Relaxed surfaces of NbO3ClK2 (I4mm)

Miller indices refer to the conventional cell with roughly a = 4.0 Å, c = 16.9 Å. A slab's termination, or an adsorbate's site, needn't be the most stable one. Unless it was free, the lattice is the bulk crystal's, which may come from another functional.

A (110) slab (4 Cl, 8 K, 4 Nb and 12 O atoms), relaxed in r2SCAN with the first 12 atoms held:
28
Lattice="5.5643 0 0 -2.7822 8.6734 0 0 0 26.6887" pbc="T T F"
O 2.782 1.705 11.953
K 0 2.239 11.953
Cl 0 5.25 11.953
K 2.782 6.274 11.953
Nb 0 8.601 11.953
O -1.391 8.256 13.344
O 1.391 8.256 13.344
O 0 1.705 14.735
K 2.782 2.239 14.735
Cl 2.782 5.25 14.735
K 0 6.274 14.735
Nb 2.782 8.601 14.735
O 2.442 8.101 7.776
K 0.204 6.263 8.769
K 2.84 2.349 9.097
Cl 2.971 5.217 9.109
O 0.065 1.802 9.347
Nb 0.019 0.002 9.396
O -1.175 8.169 10.422
O 1.406 8.214 10.613
O -1.377 8.214 16.076
O 1.608 8.169 16.267
Nb 2.801 0.002 17.293
O 2.847 1.802 17.341
K 0.058 2.349 17.592
Cl 0.189 5.217 17.579
K 2.986 6.263 17.92
O -0.341 8.101 18.912

A (110) slab (4 Cl, 8 K, 4 Nb and 12 O atoms), relaxed in r2SCAN with the first 14 atoms held:
28
Lattice="5.5643 0 0 -2.7822 8.6734 0 0 0 25.2976" pbc="T T F"
O -1.391 8.256 10.562
O 1.391 8.256 10.562
O 2.782 1.705 11.953
K 0 2.239 11.953
Cl 0 5.25 11.953
K 2.782 6.274 11.953
Nb 0 8.601 11.953
O -1.391 8.256 13.344
O 1.391 8.256 13.344
O 0 1.705 14.735
K 2.782 2.239 14.735
Cl 2.782 5.25 14.735
K 0 6.274 14.735
Nb 2.782 8.601 14.735
O -1.458 8.529 7.861
O 1.458 8.529 7.861
K 2.782 2.229 8.341
K 0 6.404 8.6
Nb 0 0.185 9.141
Cl 2.782 5.231 9.056
O 0 1.959 9.385
O -1.522 8.156 16.324
O 1.522 8.156 16.324
Nb 2.782 0 17.249
O 2.782 1.777 17.431
K 0 2.593 17.366
K 2.782 6.106 17.654
Cl 0 5.58 17.996

A (112) slab (5 Cl, 10 K, 5 Nb and 15 O atoms), relaxed in r2SCAN with the first 13 atoms held:
35
Lattice="5.5643 0 0 0 9.1087 0 0 0 28.8061" pbc="T T F"
O 2.782 8.183 12.402
K 0 8.691 12.565
O 1.391 5.737 13.078
O 4.173 5.737 13.078
Cl 0 2.45 13.485
K 2.782 3.424 13.798
Nb 0 5.64 14.508
O 0 7.333 15.051
K 2.782 7.841 15.214
O 1.391 4.887 15.728
O 4.173 4.887 15.728
Cl 2.782 1.6 16.134
K 0 2.575 16.447
O 0.344 7.314 7.776
Cl 5.419 3.799 7.909
K 2.592 5.371 8.052
K 1.69 1.509 8.592
Nb 0.01 7.434 9.506
O 0.081 0.048 9.985
O 4.008 6.574 10.296
O 1.373 6.51 10.468
Cl 2.699 3.508 10.742
K 5.479 4.182 10.964
Nb 2.783 6.503 11.845
Nb 2.774 4.915 17.094
O 2.776 6.628 17.598
K 5.407 7.674 17.618
O 4.152 4.079 18.291
O 1.576 4.105 18.478
Cl 0.428 0.703 19.49
Nb 5.555 4.542 19.489
O 5.538 6.318 19.845
K 3.065 2.212 19.876
K 2.421 7.338 20.176
O 5.303 3.63 20.977

A (107) slab (10 Cl, 20 K, 10 Nb and 30 O atoms), relaxed in r2SCAN with the first 28 atoms held:
70
Lattice="7.8692 0 0 -1.9673 16.2748 0 0 0 26.0444" pbc="T T F"
O 1.967 7.729 11.226
O 5.902 7.729 11.226
K 0 12.474 11.377
K 3.935 12.474 11.377
K 0 3.343 11.646
K 3.935 3.343 11.646
Cl 1.967 1.133 11.829
Cl 5.902 1.133 11.829
O 1.967 10.525 11.974
O 5.902 10.525 11.974
O 0 6.064 12.275
O 3.935 6.064 12.275
Nb 1.967 6.248 12.567
Nb 5.902 6.248 12.567
O 1.967 4.4 13.323
O 5.902 4.4 13.323
K 0 9.145 13.474
K 3.935 9.145 13.474
K 0 0.014 13.743
K 3.935 0.014 13.743
Cl 0 14.079 13.926
Cl 3.935 14.079 13.926
O 1.967 7.195 14.071
O 5.902 7.195 14.071
O 0 2.735 14.372
O 3.935 2.735 14.372
Nb 1.967 2.919 14.664
Nb 5.902 2.919 14.664
O 5.905 14.612 7.46
O 0.132 12.869 7.878
O 3.804 12.871 7.882
Nb 5.899 13.043 8.288
Nb 1.966 12.712 8.45
O 5.903 11.014 9.107
O 1.966 11.049 9.2
K -0.126 15.653 9.377
K 4.055 15.654 9.395
K -0.037 6.731 9.566
K 3.972 6.731 9.566
Cl 5.902 4.571 9.728
Cl 1.967 4.652 9.792
O 1.963 13.885 9.807
O 5.903 13.709 9.954
O 0.028 9.344 10.146
O 3.906 9.344 10.144
Nb 5.902 9.654 10.43
Nb 1.967 9.531 10.528
O 5.899 1.002 15.145
K -0.006 5.722 15.445
K 3.941 5.73 15.444
O 1.951 1.156 15.53
O 1.978 3.948 16.111
O 5.888 3.808 16.2
K 2.022 13.142 16.204
Cl 4.013 10.545 16.267
Cl 0.078 10.559 16.273
K 6.047 13.275 16.347
Nb 5.903 0.288 16.937
O 3.985 14.791 16.988
Nb 2.178 0.642 17.44
O 4.169 0.885 17.534
O 7.452 0.947 17.597
O -0.05 15.181 17.716
K 2.045 8.833 17.824
K 5.981 8.846 17.83
K 0.035 3.483 18.23
K 3.834 3.555 18.296
Cl 0.076 6.632 18.267
Cl 4.023 6.638 18.277
O 1.911 1.823 18.77

A (101) slab (4 Cl, 8 K, 4 Nb and 12 O atoms), relaxed in r2SCAN with the first 11 atoms held:
28
Lattice="3.9346 0 0 -1.9673 8.8937 0 0 0 29.8978" pbc="T T F"
O 1.967 7.181 12.056
K 1.967 0.878 12.643
Cl 1.967 3.815 13.309
O 0 6.746 13.974
Nb 1.967 7.082 14.05
O 1.967 8.815 14.444
K 0 4.378 15.454
O 1.967 6.31 15.893
K 1.967 0.007 16.48
Cl 1.967 2.945 17.146
O 0 5.875 17.811
K 0 6.78 7.736
O 1.967 8.362 8.402
Cl 1.967 4.753 8.899
K 1.967 1.703 8.951
O 0 7.8 10.245
Nb 1.967 8.192 10.257
O 0 1.03 10.758
K 0 5.294 11.455
Nb 1.967 6.236 17.833
O 1.967 7.943 18.3
K 0 3.302 19.367
O 1.967 5.242 19.633
K 0 8.408 20.937
Nb 1.967 5.253 21.484
Cl 1.967 2.541 21.596
O 0 4.981 21.76
O 1.967 6.971 21.879

A (001) slab (6 Cl, 12 K, 6 Nb and 18 O atoms), relaxed in r2SCAN with the first 21 atoms held:
42
Lattice="5.5643 0 0 2.7822 8.3465 0 0 0 32.9068" pbc="T T F"
O 0 0 12.908
O 2.782 2.782 12.908
O 5.564 5.564 12.908
K 2.782 0 13.442
K 5.564 2.782 13.442
K 2.782 5.564 13.442
Cl 2.782 0 16.453
Cl 5.564 2.782 16.453
Cl 2.782 5.564 16.453
K 0 0 17.477
K 2.782 2.782 17.477
K 5.564 5.564 17.477
O 1.391 1.391 19.459
O 4.173 1.391 19.459
O 1.391 4.173 19.459
O 4.173 4.173 19.459
O 4.173 6.955 19.459
O 6.955 6.955 19.459
Nb 2.782 0 19.804
Nb 5.564 2.782 19.804
Nb 2.782 5.564 19.804
Cl 2.782 2.867 7.881
Cl 2.782 8.261 7.881
K 2.782 0.047 8.776
K 5.564 2.735 8.776
K 2.782 5.564 8.873
O 4.183 4.184 10.736
O 6.946 4.184 10.736
O 4.183 6.945 10.736
O 6.946 6.945 10.736
O 1.391 1.391 10.787
O 4.173 1.391 10.787
Nb 5.564 0.003 11.127
Nb 2.782 2.779 11.127
Nb 5.564 5.564 11.154
O 2.782 0.014 21.578
O 5.564 2.768 21.578
O 2.782 5.564 21.575
K 5.564 5.564 21.802
K 2.782 3.032 22.536
K 2.782 8.096 22.536
Cl 5.564 5.564 24.59
